Relaxed structures: Fm-3m CaS(100) on Pnma YCuS2(100)

3 cells of CaS(100) on 2 of YCuS2(100), with [011] along [010]; the film is strained by +3.3% and −2.2% in the plane and +0.0% along its normal. The learned potential PET-MAD placed the film on the substrate, for up to three pairs of terminations. DFT then relaxed up to 6 Å on each side of the interface, with the rest of the substrate held and the rest of the film rigid, and the same atoms of each slab alone.

The interface (21 Ca, 12 Cu, 45 S and 12 Y atoms), relaxed in r2SCAN+rVV10:
90
Lattice="3.9301 0 0 0 12.4583 0 0 0 51.84" pbc="T T F"
S 2.951 4.713 6.812
S 2.951 10.943 6.812
Y 0.985 6.043 7.867
Y 0.985 12.272 7.867
Cu 2.96 3.857 8.916
Cu 2.96 10.087 8.916
S 2.947 1.51 9.019
S 2.947 7.739 9.019
Cu 0.983 2.311 10.143
S 0.985 4.642 10.129
Cu 0.983 8.54 10.143
S 0.985 10.871 10.129
Y 2.949 6.207 11.352
Y 2.949 12.437 11.352
S 0.983 1.491 12.285
S 0.983 7.721 12.285
S 2.948 4.606 13.515
S 2.948 10.835 13.515
Y 0.983 3.086 14.456
Y 0.983 9.316 14.456
Cu 2.948 5.463 15.631
Cu 2.948 11.692 15.631
S 2.948 1.57 15.735
S 2.948 7.799 15.735
S 0.983 4.659 16.763
S 0.983 10.888 16.763
Cu 0.983 0.766 16.867
Cu 0.983 6.995 16.867
Y 2.948 3.143 18.043
Y 2.948 9.372 18.043
S 0.983 1.623 18.983
S 0.983 7.852 18.983
S 2.948 4.738 20.214
S 2.948 10.967 20.214
Y 0.982 0 21.149
Y 0.982 6.285 21.144
S 2.947 1.566 22.279
Cu 2.947 3.936 22.319
S 2.946 7.799 22.432
Cu 2.944 10.168 22.387
Cu 0.98 2.43 23.142
S 0.982 4.743 23.427
Cu 0.979 8.664 23.445
S 0.983 11.025 23.635
Y 2.948 0.318 24.792
Y 2.946 6.17 24.775
S 0.983 1.922 25.327
S 0.981 7.72 25.53
S 2.945 4.814 27.658
S 2.946 0.361 27.815
Ca 0.979 2.653 27.878
Ca 0.98 6.899 28.106
Ca 0.98 10.785 28.116
S 2.945 8.889 28.24
S 0.979 2.63 30.724
Ca 2.944 0.53 30.769
Ca 2.944 4.706 30.773
S 0.979 6.729 30.883
Ca 2.944 8.855 30.91
S 0.979 10.964 30.889
S 2.944 0.543 33.665
Ca 0.979 2.62 33.665
S 2.944 4.696 33.665
Ca 0.979 6.772 33.665
S 2.944 8.849 33.665
Ca 0.979 10.925 33.665
Ca 2.944 0.543 36.507
S 0.979 2.62 36.507
Ca 2.944 4.696 36.507
S 0.979 6.772 36.507
Ca 2.944 8.849 36.507
S 0.979 10.925 36.507
S 2.944 0.543 39.349
Ca 0.979 2.62 39.349
S 2.944 4.696 39.349
Ca 0.979 6.772 39.349
S 2.944 8.849 39.349
Ca 0.979 10.925 39.349
Ca 2.947 0.542 42.2
S 0.98 2.619 42.164
Ca 2.947 4.695 42.2
S 0.98 6.772 42.164
Ca 2.947 8.848 42.2
S 0.98 10.924 42.164
Ca 0.983 2.617 44.949
Ca 0.983 6.769 44.949
Ca 0.983 10.922 44.949
S 2.947 0.541 45.032
S 2.947 4.694 45.032
S 2.947 8.847 45.032

The strained slab of Fm-3m CaS(100) alone (21 Ca and 21 S atoms), relaxed in r2SCAN+rVV10:
42
Lattice="3.9301 0 0 0 12.4583 0 0 0 30.24" pbc="T T F"
S 2.943 0.543 6.593
S 2.942 4.696 6.593
S 2.942 8.848 6.593
Ca 0.978 2.619 6.687
Ca 0.978 6.772 6.687
Ca 0.978 10.925 6.687
Ca 2.942 0.544 9.435
Ca 2.942 4.697 9.435
Ca 2.942 8.849 9.435
S 0.977 2.62 9.457
S 0.977 6.773 9.457
S 0.977 10.926 9.457
S 2.942 0.545 12.278
Ca 0.977 2.621 12.278
S 2.942 4.698 12.278
Ca 0.977 6.774 12.278
S 2.942 8.851 12.278
Ca 0.977 10.927 12.278
Ca 2.942 0.545 15.12
S 0.977 2.621 15.12
Ca 2.942 4.698 15.12
S 0.977 6.774 15.12
Ca 2.942 8.851 15.12
S 0.977 10.927 15.12
S 2.942 0.545 17.962
Ca 0.977 2.621 17.962
S 2.942 4.698 17.962
Ca 0.977 6.774 17.962
S 2.942 8.851 17.962
Ca 0.977 10.927 17.962
Ca 2.945 0.544 20.813
S 0.978 2.62 20.778
Ca 2.945 4.697 20.813
S 0.978 6.773 20.778
Ca 2.945 8.85 20.813
S 0.978 10.926 20.778
S 2.945 0.543 23.645
Ca 0.981 2.618 23.562
S 2.945 4.696 23.645
Ca 0.981 6.771 23.562
S 2.945 8.849 23.645
Ca 0.981 10.924 23.562
